Relaxed point defects in Zn4SeS3 (R3m)

Each is one defect in a periodic cell, named by the atoms that it adds and removes. Nearby atoms may have rearranged, and its site needn't be the most stable one. Unless it was free, the lattice is the bulk crystal's, which may come from another functional.

One interstitial Ni atom (NiS48Se16Zn64), loosely relaxed in r2SCAN:
129
Lattice="-15.4357 0 0 -7.7179 -13.3677 0 -7.7179 4.4559 12.6125" pbc="T T T"
Zn -23.149 -13.363 0.004
Zn -17.363 -10.031 0.003
Zn -17.362 -3.349 0.002
Zn -7.715 -0.004 -0.001
Zn -3.856 0.001 0.003
S -21.224 -10.031 2.321
S -17.363 -10.014 2.329
S -13.502 -10.031 2.319
S -9.645 -10.029 2.323
S -19.29 -6.682 2.318
S -15.434 -6.681 2.316
S -11.574 -6.687 2.323
S -7.715 -6.687 2.323
S -17.361 -3.349 2.327
S -13.506 -3.347 2.322
S -9.642 -3.345 2.323
S -5.782 -3.35 2.32
S -15.432 -0.003 2.327
S -11.579 -0.006 2.323
S -7.715 -0.008 2.324
S -3.857 -0.003 2.326
Zn -17.363 -12.246 3.04
Zn -21.222 -12.255 3.078
Zn -13.503 -12.256 3.076
Zn -9.644 -12.256 3.078
Zn -19.3 -8.904 3.063
Zn -15.425 -8.903 3.062
Zn -11.573 -8.913 3.074
Zn -7.715 -8.913 3.075
Zn -17.361 -5.575 3.081
Zn -13.503 -5.573 3.074
Zn -9.643 -5.572 3.075
Zn -5.783 -5.575 3.075
Zn -15.432 -2.232 3.078
Zn -11.574 -2.235 3.075
Zn -7.709 -2.237 3.077
Zn -3.853 -2.233 3.077
S -23.156 -8.916 5.412
S -19.31 -8.892 5.395
S -15.422 -8.888 5.395
S -11.57 -8.914 5.41
S -21.223 -5.569 5.408
S -17.363 -5.574 5.413
S -13.502 -5.566 5.408
S -9.644 -5.572 5.411
S -19.288 -2.233 5.412
S -15.433 -2.235 5.413
S -11.583 -2.245 5.408
S -7.712 -2.242 5.412
S -17.365 1.112 5.414
S -13.504 1.109 5.414
S -9.639 1.058 5.385
S -5.787 1.109 5.411
Zn -19.341 -11.097 6.134
Zn -15.396 -11.096 6.128
Zn -23.153 -11.142 6.163
Zn -11.576 -11.141 6.162
Zn -21.234 -7.788 6.156
Zn -17.367 -7.817 6.167
Zn -13.49 -7.786 6.154
Zn -9.644 -7.796 6.166
Zn -19.29 -4.461 6.164
Zn -15.434 -4.463 6.165
Zn -11.574 -4.463 6.166
Zn -7.713 -4.463 6.164
Zn -9.647 -1.15 6.163
Zn -17.36 -1.118 6.165
Zn -13.502 -1.121 6.167
Zn -5.784 -1.119 6.163
Ni -9.666 1.798 7.509
S -25.082 -7.801 8.502
S -21.217 -7.784 8.49
S -17.364 -7.753 8.502
S -13.513 -7.785 8.488
S -23.147 -4.471 8.498
S -19.296 -4.451 8.499
S -11.582 -4.471 8.501
S -15.432 -4.449 8.499
S -9.644 -1.162 8.509
S -21.215 -1.129 8.496
S -17.364 -1.118 8.501
S -13.512 -1.127 8.499
S -19.294 2.223 8.497
S -15.437 2.225 8.499
S -11.616 2.196 8.541
S -7.685 2.196 8.53
Zn -21.224 -3.347 9.248
Zn -17.364 -3.344 9.249
Zn -13.503 -3.345 9.249
Zn -19.294 -0.005 9.248
Zn -15.433 -0.004 9.248
Zn -25.083 -10.028 9.251
Zn -21.249 -9.996 9.252
Zn -13.483 -9.999 9.251
Zn -17.363 -9.936 9.29
Zn -23.151 -6.689 9.251
Zn -19.297 -6.667 9.256
Zn -15.429 -6.664 9.252
Zn -11.577 -6.69 9.251
Zn -9.645 -3.38 9.257
Zn -11.575 -0.029 9.251
Zn -7.713 -0.029 9.251
Se -27.01 -6.689 11.699
Se -23.152 -6.688 11.698
Se -19.292 -6.686 11.7
Se -15.429 -6.684 11.698
Se -25.08 -3.354 11.703
Se -21.223 -3.342 11.694
Se -17.362 -3.344 11.696
Se -13.5 -3.342 11.695
Se -23.154 -0.006 11.698
Se -19.292 -0.003 11.696
Se -15.431 -0.003 11.696
Se -11.568 -0.009 11.7
Se -21.228 3.336 11.696
Se -17.363 3.339 11.698
Se -13.5 3.337 11.697
Se -9.642 3.338 11.702
Zn -21.222 -5.567 12.607
Zn -17.361 -5.569 12.611
Zn -13.501 -5.566 12.61
Zn -27.007 -2.23 12.611
Zn -23.153 -2.229 12.608
Zn -19.293 -2.229 12.61
Zn -15.431 -2.23 12.61
Zn -21.225 1.108 12.61
Zn -17.362 1.11 12.61
Zn -13.498 1.107 12.608
Zn -19.294 4.452 12.61

One interstitial Cl atom (ClS21Se7Zn28, charge -1), loosely relaxed in r2SCAN:
57
Lattice="-9.6473 3.3419 0 -1.9295 10.0258 0 -1.9295 -1.114 -12.6125" pbc="T T T"
Zn -7.706 2.214 -12.602
Zn -11.582 8.883 -12.609
S -5.803 5.35 -10.426
S -7.891 9.013 -10.421
S -3.673 9 -10.427
S -7.72 2.214 -10.293
S -3.827 2.192 -10.306
S -9.647 5.597 -10.303
S -11.624 8.881 -10.297
Zn -5.768 3.243 -9.554
Zn -9.73 10.037 -9.558
Zn -3.829 0.001 -9.524
Zn -9.581 3.385 -9.546
Zn -11.576 6.672 -9.529
Zn -7.729 6.672 -9.52
Zn -3.868 6.654 -9.518
Cl -5.796 7.792 -8.762
S -9.678 3.261 -7.198
S -1.927 3.325 -7.202
S -5.82 3.364 -7.206
S -9.59 10.021 -7.212
S -7.895 6.562 -7.055
S -3.699 6.557 -7.058
S -5.776 10.211 -7.059
Zn -1.876 1.135 -6.402
Zn -5.791 1.183 -6.415
Zn -7.788 4.371 -6.414
Zn -3.847 4.37 -6.417
Zn -9.701 7.812 -6.43
Zn -5.786 7.78 -6.412
Zn -11.498 11.074 -6.403
S -1.905 1.099 -4.068
S -7.73 4.4 -4.082
S -3.867 4.421 -4.09
S -9.678 7.791 -4.103
S -5.786 7.78 -4.085
S -11.566 11.13 -4.071
S -7.725 11.125 -4.08
Zn -3.85 2.202 -3.376
Zn -5.804 5.534 -3.393
Zn -9.627 5.568 -3.366
Zn -1.941 5.558 -3.37
Zn -7.737 8.889 -3.392
Zn -3.848 8.892 -3.331
Zn -9.637 12.214 -3.328
Se -5.825 5.537 -0.957
Se -7.746 8.89 -0.96
Se -3.859 2.237 -0.949
Se -1.921 5.544 -0.942
Se -9.643 5.58 -0.939
Se -3.871 8.903 -0.895
Se -9.616 12.214 -0.914
Zn -9.603 3.346 -0.07
Zn -3.872 6.627 -0.075
Zn -5.84 10.04 -0.065
Zn -1.926 3.321 -0.01
Zn -7.709 6.682 -0.005

One interstitial Cl atom (ClS21Se7Zn28, charge +1), loosely relaxed in r2SCAN:
57
Lattice="-9.6473 3.3419 0 -1.9295 10.0258 0 -1.9295 -1.114 -12.6125" pbc="T T T"
Zn -11.539 8.888 -12.564
Zn -11.485 2.327 -12.465
Zn -7.804 2.262 -12.533
Zn -3.868 2.274 -12.518
Zn -9.655 5.608 -12.503
Zn -7.81 9.038 -12.479
Zn -5.799 5.285 -12.408
S -11.584 8.891 -10.255
S -7.748 2.205 -10.221
S -3.869 2.207 -10.205
S -9.671 5.549 -10.21
S -7.737 8.899 -10.187
S -3.855 8.912 -10.171
S -5.802 5.48 -10.137
Zn -7.742 6.647 -9.498
Zn -11.586 6.678 -9.48
Zn -3.86 6.653 -9.51
Zn -9.669 10.008 -9.486
Zn -5.801 10.012 -9.459
Zn -9.636 3.332 -9.447
Zn -5.808 3.256 -9.42
S -1.947 3.333 -7.15
S -7.77 6.612 -7.183
S -3.868 6.638 -7.188
S -9.612 9.97 -7.177
S -9.663 3.285 -7.122
S -5.805 3.293 -7.103
S -5.804 9.964 -7.124
Zn -1.944 1.073 -6.508
Zn -5.832 7.698 -6.518
Zn -11.549 11.048 -6.526
Zn -7.733 4.41 -6.397
Zn -3.88 4.427 -6.405
Zn -9.646 7.764 -6.397
Zn -7.717 11.099 -6.38
S -1.949 1.589 -4.205
S -5.965 7.594 -4.192
S -11.446 10.915 -4.204
S -7.798 4.354 -4.06
S -3.916 4.526 -4.067
S -9.553 7.846 -4.063
S -7.724 11.158 -4.044
Zn -3.871 8.204 -3.738
Zn -3.992 2.358 -3.275
Zn -5.898 5.444 -3.318
Zn -1.892 5.422 -3.333
Zn -9.53 5.678 -3.29
Zn -7.643 8.974 -3.298
Zn -9.711 12.189 -3.294
Se -3.893 10.14 -2.514
Se -5.832 5.596 -0.872
Se -1.92 5.594 -0.887
Se -7.653 8.922 -0.863
Se -9.718 12.233 -0.857
Se -3.913 2.324 -0.807
Se -9.645 5.63 -0.82
Cl -3.866 8.76 -0.129

One interstitial Cl atom (ClS21Se7Zn28, charge +3), loosely relaxed in r2SCAN:
57
Lattice="-9.6473 3.3419 0 -1.9295 10.0258 0 -1.9295 -1.114 -12.6125" pbc="T T T"
Zn -3.731 2.232 -12.535
Zn -9.563 5.508 -12.511
Zn -11.537 8.793 -12.524
Zn -11.452 2.257 -12.42
Zn -8.04 2.288 -12.439
Zn -5.76 5.262 -12.352
Zn -7.984 8.879 -12.267
S -7.698 2.151 -10.218
S -3.851 2.173 -10.242
S -9.636 5.504 -10.225
S -11.584 8.849 -10.235
S -3.821 8.879 -10.151
S -5.787 5.475 -10.109
S -7.754 8.885 -10.064
Zn -11.559 6.629 -9.501
Zn -7.735 6.601 -9.461
Zn -3.842 6.627 -9.478
Zn -5.769 9.992 -9.487
Zn -5.76 3.249 -9.433
Zn -9.603 3.302 -9.44
Zn -9.72 9.969 -9.413
S -1.941 3.323 -7.16
S -7.778 6.623 -7.155
S -3.859 6.665 -7.155
S -9.641 3.293 -7.112
S -5.804 3.293 -7.121
S -9.668 9.974 -7.116
S -5.831 9.964 -7.149
Zn -1.96 1.075 -6.773
Zn -3.879 4.44 -6.48
Zn -5.841 7.698 -6.525
Zn -7.709 4.429 -6.402
Zn -9.654 7.759 -6.385
Zn -11.566 11.073 -6.428
Zn -7.753 11.104 -6.441
S -1.891 1.306 -4.174
S -5.893 7.73 -4.167
S -7.696 4.458 -4.062
S -3.833 4.553 -4.131
Zn -3.928 8.759 -4.065
S -7.781 11.132 -4.09
S -11.566 11.151 -4.06
S -9.636 7.857 -4.048
Zn -4.07 2.39 -3.591
Zn -5.771 5.537 -3.351
Zn -7.728 2.283 -3.321
Zn -1.912 5.575 -3.296
Zn -9.482 5.693 -3.295
Zn -7.7 8.945 -3.329
Se -4.355 10.465 -2.146
Se -3.733 2.109 -0.974
Se -5.717 5.48 -0.889
Se -1.923 5.55 -0.864
Se -7.666 8.83 -0.883
Se -9.706 12.14 -0.878
Se -9.561 5.54 -0.844
Cl -3.879 8.751 -0.103

One interstitial Cl atom (ClS21Se7Zn28, atomic moments summing to 0.7 μB), loosely relaxed in r2SCAN:
57
Lattice="-9.6473 3.3419 0 -1.9295 10.0258 0 -1.9295 -1.114 -12.6125" pbc="T T T"
Zn -7.883 2.298 -12.576
Zn -11.598 8.913 -12.588
Zn -9.599 5.713 -12.545
Zn -5.79 4.974 -12.277
Cl -5.579 7.195 -12.071
S -7.758 2.158 -10.259
S -3.859 2.16 -10.292
S -9.647 5.57 -10.253
S -11.617 8.895 -10.283
S -7.73 8.88 -10.291
S -3.804 8.943 -10.24
S -5.813 5.244 -9.949
Zn -11.602 6.669 -9.56
Zn -9.622 3.346 -9.483
Zn -7.689 6.62 -9.52
Zn -3.912 6.649 -9.546
Zn -9.659 9.958 -9.532
Zn -5.78 9.971 -9.539
Zn -5.797 3.047 -9.34
S -9.649 3.335 -7.165
S -1.952 3.383 -7.242
S -7.747 6.656 -7.182
S -3.872 6.676 -7.201
S -9.654 9.992 -7.2
S -5.807 9.993 -7.202
S -5.802 3.244 -7.045
Zn -1.949 1.157 -6.57
Zn -5.814 7.762 -6.473
Zn -11.574 11.113 -6.474
Zn -7.722 4.434 -6.406
Zn -3.874 4.448 -6.446
Zn -9.661 7.781 -6.436
Zn -7.726 11.048 -6.369
S -1.948 1.215 -4.272
S -7.75 4.465 -4.07
S -3.883 4.466 -4.112
S -9.663 7.819 -4.104
S -5.842 7.766 -4.145
S -11.565 11.125 -4.146
S -7.73 11.124 -4.048
Zn -3.882 8.891 -3.676
Zn -7.734 2.241 -3.353
Zn -3.86 2.233 -3.352
Zn -9.681 5.598 -3.354
Zn -5.796 5.555 -3.357
Zn -1.958 5.564 -3.384
Zn -7.728 8.906 -3.334
Se -3.951 9.838 -1.525
Se -3.983 2.445 -0.897
Se -5.831 5.633 -0.894
Se -1.92 5.567 -0.932
Se -9.557 5.723 -0.893
Se -7.698 9.002 -0.898
Se -9.743 12.244 -0.909
Zn -1.921 3.336 -0.016
Zn -9.631 3.478 -0.001
Zn -5.843 10.217 -0.017

One interstitial Cl atom (ClS21Se7Zn28, charge +2, atomic moments summing to 0.7 μB), loosely relaxed in r2SCAN:
57
Lattice="-9.6473 3.3419 0 -1.9295 10.0258 0 -1.9295 -1.114 -12.6125" pbc="T T T"
Zn -3.744 2.253 -12.566
Zn -5.811 5.546 -12.597
Zn -3.899 8.829 -12.581
Zn -7.679 9.098 -12.582
Zn -7.712 2.007 -12.484
Zn -9.609 4.932 -12.357
Zn -11.852 8.931 -12.377
S -3.84 2.201 -10.289
S -5.768 5.569 -10.314
S -7.722 8.901 -10.315
S -3.83 8.871 -10.287
S -7.692 2.177 -10.232
S -9.611 5.497 -10.202
S -11.576 8.868 -10.168
Zn -5.755 3.35 -9.56
Zn -11.572 6.61 -9.491
Zn -7.674 6.671 -9.546
Zn -3.866 6.67 -9.481
Zn -9.622 9.984 -9.478
Zn -5.764 9.991 -9.547
Zn -9.629 3.261 -9.45
S -5.756 3.396 -7.253
S -9.621 3.321 -7.156
S -1.904 3.327 -7.185
S -7.692 6.694 -7.228
S -3.83 6.71 -7.183
S -9.613 10.011 -7.176
S -5.759 10.037 -7.233
Zn -5.753 1.172 -6.588
Zn -1.902 1.103 -6.46
Zn -7.685 4.469 -6.488
Zn -3.819 4.48 -6.5
Zn -9.62 7.777 -6.475
Zn -5.762 7.813 -6.498
Zn -11.534 11.124 -6.442
S -7.661 11.281 -4.264
S -3.802 4.51 -4.165
S -5.756 7.844 -4.163
S -1.882 1.145 -4.116
S -7.678 4.495 -4.14
S -9.613 7.83 -4.124
S -11.549 11.17 -4.104
Zn -7.701 9.054 -3.727
Zn -7.682 2.269 -3.478
Zn -3.792 2.291 -3.48
Zn -5.739 5.587 -3.476
Zn -9.583 5.601 -3.425
Zn -1.88 5.61 -3.426
Zn -3.831 8.949 -3.408
Cl -6.956 7.75 -1.144
Se -7.983 9.754 -1.144
Se -3.751 2.384 -0.99
Se -5.614 5.266 -0.956
Se -1.949 5.56 -0.951
Se -9.612 12.199 -0.966
Se -9.62 5.475 -0.943
Se -3.908 8.919 -0.926
